Relaxed crystal structures

Y3Si2 (P4/mbm), relaxed in optB86b-vdW:
{"group": "P4/mbm", "cell": {"a": 7.465, "c": 4.194}, "sites": [["Y", "2a", 0, 0, 0], ["Y", "4h", 0.1758, 0.6758, 0.5], ["Si", "4g", 0.383, 0.883, 0]]}

Y3Ge2 (P4/mbm), relaxed in optB86b-vdW:
{"group": "P4/mbm", "cell": {"a": 7.556, "c": 4.204}, "sites": [["Y", "2a", 0, 0, 0], ["Y", "4h", 0.1714, 0.6714, 0.5], ["Ge", "4g", 0.3737, 0.8737, 0]]}

Y3Ge2 (P4/mbm), relaxed in r2SCAN+rVV10:
{"group": "P4/mbm", "cell": {"a": 7.566, "c": 4.24}, "sites": [["Y", "2a", 0, 0, 0], ["Y", "4h", 0.1727, 0.6727, 0.5], ["Ge", "4g", 0.376, 0.876, 0]]}

Y2InGe2 (P4/mbm), relaxed in optB86b-vdW:
{"group": "P4/mbm", "cell": {"a": 7.358, "c": 4.163}, "sites": [["Y", "4g", 0.177, 0.677, 0], ["In", "2b", 0, 0, 0.5], ["Ge", "4h", 0.3783, 0.8783, 0.5]]}

Y3Th2 (R-3m), relaxed in optB86b-vdW:
{"group": "R-3m", "cell": {"a": 3.548, "c": 43.275}, "sites": [["Y", "3a", 0, 0, 0], ["Y", "6c", 0, 0, 0.4006], ["Th", "6c", 0, 0, 0.1993]]}

Y2ScGe2 (P4/mbm), relaxed in optB86b-vdW:
{"group": "P4/mbm", "cell": {"a": 7.291, "c": 4.232}, "sites": [["Y", "4g", 0.1736, 0.6736, 0], ["Sc", "2b", 0, 0, 0.5], ["Ge", "4h", 0.3711, 0.8711, 0.5]]}
